Relaxed surfaces of Si2NiCoAl (P3m1)

Miller indices refer to the conventional cell with roughly a = 3.9 Å, c = 4.7 Å. A slab's termination, or an adsorbate's site, needn't be the most stable one. Unless it was free, the lattice is the bulk crystal's, which may come from another functional.

A (01-11) slab (3 Al, 3 Co, 3 Ni and 6 Si atoms), relaxed in RPBE with the first 8 atoms held:
15
Lattice="3.9061 0 0 -1.953 5.9111 0 0 0 21.2894" pbc="T T F"
Si 1.953 3.458 5.991
Co 0 4.728 6.245
Si 0 0.017 6.614
Ni 1.953 1.288 7.083
Al 0 2.734 7.472
Si 0 5.208 8.534
Co 0 0.748 8.896
Si 1.953 1.883 9.479
Ni 0 3.211 9.909
Al 1.953 4.692 10.241
Si 0 1.245 11.352
Co 1.953 2.649 11.666
Si 0 3.795 12.296
Ni 1.953 5.086 12.608
Al 1.953 0.591 12.931

A (01-11) slab with H added as an adsorbate (6 Al, 6 Co, 1 H, 6 Ni and 12 Si atoms), relaxed in RPBE with the first 16 atoms held:
31
Lattice="1.953 5.9111 0 -7.8122 0 0 0 0 21.2894" pbc="T T F"
Al -5.859 0.606 5.855
Al -1.953 0.606 5.855
Ni -5.859 5.1 6.172
Ni -1.953 5.1 6.172
Si -3.906 3.809 6.493
Si 0 3.809 6.493
Co -5.859 2.662 7.124
Co -1.953 2.662 7.124
Si -3.906 1.262 7.437
Si 0 1.262 7.437
Al -5.859 4.712 8.534
Al -1.953 4.712 8.534
Ni -3.906 3.239 8.881
Ni 0 3.239 8.881
Si -5.859 1.883 9.31
Si -1.953 1.883 9.31
Co -3.902 0.781 9.857
Co -0.004 0.759 9.878
Si -3.899 5.228 10.229
Si -0.006 5.239 10.229
Al -3.945 2.76 11.342
Al 0.039 2.765 11.337
Ni -5.867 1.297 11.641
Ni -1.945 1.34 11.671
Si 0.001 0.046 12.23
Si -3.905 0.082 12.184
Co -3.879 4.802 12.482
Co -0.023 4.813 12.476
Si -1.95 3.525 12.732
Si -5.86 3.473 12.906
H -5.866 3.126 14.372

A (01-11) slab with H added as an adsorbate (6 Al, 6 Co, 1 H, 6 Ni and 12 Si atoms), relaxed in RPBE with the first 16 atoms held:
31
Lattice="1.953 5.9111 0 -7.8122 0 0 0 0 21.2894" pbc="T T F"
Si -5.859 3.458 5.991
Si -1.953 3.458 5.991
Co -3.906 4.728 6.245
Co 0 4.728 6.245
Si -3.906 0.017 6.614
Si 0 0.017 6.614
Ni -5.859 1.288 7.083
Ni -1.953 1.288 7.083
Al -3.906 2.734 7.472
Al 0 2.734 7.472
Si -3.906 5.208 8.534
Si 0 5.208 8.534
Co -3.906 0.748 8.896
Co 0 0.748 8.896
Si -5.859 1.883 9.479
Si -1.953 1.883 9.479
Ni -3.91 3.208 9.913
Ni 0.008 3.218 9.91
Al -1.95 4.677 10.214
Al -5.857 4.712 10.304
Si 0.009 1.248 11.316
Si -3.916 1.242 11.35
Co -5.853 2.634 11.677
Co -1.948 2.637 11.668
Si -3.902 3.787 12.288
Si 0.003 3.802 12.302
Ni -1.967 5.087 12.557
Ni -5.873 5.111 12.749
Al -1.965 0.573 12.883
Al -5.879 0.573 12.959
H -7.246 0.044 14.041

A (11-20) slab (4 Al, 4 Co, 4 Ni and 8 Si atoms), relaxed in RPBE:
20
Lattice="4.8475 0 0 0 6.7656 0 0 0 19.8791" pbc="T T F"
Si 3.22 1.019 7.02
Ni 0.756 1.185 6.979
Si 4.758 3.415 7.011
Al 1.77 5.623 6.951
Co 4.187 5.636 7.114
Si 4.8 0.024 8.938
Al 1.831 2.255 8.889
Si 3.215 4.513 8.941
Co 4.205 2.279 9.008
Ni 0.826 4.498 9.03
Ni 0.826 1.116 10.849
Si 3.215 1.13 10.938
Si 4.8 3.407 10.942
Co 4.205 5.662 10.871
Al 1.831 5.637 10.991
Co 4.187 2.253 12.765
Si 4.758 0.032 12.869
Al 1.77 2.24 12.928
Si 3.22 4.402 12.859
Ni 0.756 4.568 12.9

A (11-20) slab with H added as an adsorbate (8 Al, 8 Co, 1 H, 8 Ni and 16 Si atoms), relaxed in RPBE with the first 20 atoms held:
41
Lattice="4.8475 6.7656 0 -4.8475 6.7656 0 0 0 19.8791" pbc="T T F"
Ni 0.756 1.185 5.729
Al -3.077 5.623 5.701
Al 1.77 5.623 5.701
Ni 0.756 7.951 5.729
Si -0.089 3.415 5.761
Si -1.628 7.784 5.77
Si 3.22 7.784 5.77
Si -0.089 10.18 5.761
Co -0.661 5.636 5.864
Co -0.661 12.401 5.864
Al -3.016 9.02 7.639
Al 1.831 9.02 7.639
Si -1.633 4.513 7.691
Si 3.215 4.513 7.691
Si -0.047 6.789 7.688
Si 4.8 6.789 7.688
Co -0.642 2.279 7.758
Ni 0.826 4.498 7.78
Co -0.642 9.044 7.758
Ni 0.826 11.264 7.78
Co -0.638 5.661 9.619
Ni -4.017 7.871 9.614
Ni 0.814 7.908 9.624
Co -0.644 12.424 9.625
Si -0.071 3.404 9.686
Al 1.833 5.651 9.702
Si -1.64 7.89 9.66
Si 3.215 7.9 9.696
Si -0.048 10.169 9.717
Al -3.013 5.622 9.752
Co -0.653 2.255 11.521
Si -1.614 4.406 11.636
Ni 0.788 4.553 11.632
Si 0.02 6.753 11.592
Si 4.752 6.797 11.631
Co -0.687 8.922 11.561
Si -1.607 11.197 11.559
Al -3.076 9.018 11.679
Al 1.768 9.018 11.704
Ni 0.769 11.341 11.676
H -1.647 8.561 12.774

A (11-20) slab with H added as an adsorbate (8 Al, 8 Co, 1 H, 8 Ni and 16 Si atoms), relaxed in RPBE with the first 20 atoms held:
41
Lattice="4.8475 6.7656 0 -4.8475 6.7656 0 0 0 19.8791" pbc="T T F"
Ni 0.756 1.185 5.729
Al -3.077 5.623 5.701
Al 1.77 5.623 5.701
Ni 0.756 7.951 5.729
Si -0.089 3.415 5.761
Si -1.628 7.784 5.77
Si 3.22 7.784 5.77
Si -0.089 10.18 5.761
Co -0.661 5.636 5.864
Co -0.661 12.401 5.864
Al -3.016 9.02 7.639
Al 1.831 9.02 7.639
Si -1.633 4.513 7.691
Si 3.215 4.513 7.691
Si -0.047 6.789 7.688
Si 4.8 6.789 7.688
Co -0.642 2.279 7.758
Ni 0.826 4.498 7.78
Co -0.642 9.044 7.758
Ni 0.826 11.264 7.78
Co -0.637 5.651 9.647
Ni -4.019 7.896 9.614
Ni 0.838 7.871 9.621
Co -0.646 12.434 9.632
Si -0.046 3.401 9.676
Al -3.028 5.664 9.697
Si -1.606 7.89 9.666
Si 3.224 7.898 9.693
Si -0.041 10.176 9.691
Al 1.833 5.62 9.757
Si -1.67 4.439 11.526
Co -0.649 9.017 11.519
Co -0.612 2.296 11.562
Si 4.758 6.793 11.622
Al -3.031 8.975 11.629
Si -1.607 11.175 11.623
Ni 0.781 11.338 11.632
Ni 0.712 4.562 11.709
Si -0.092 6.802 11.653
Al 1.794 9.001 11.696
H 0.428 3.118 12.646
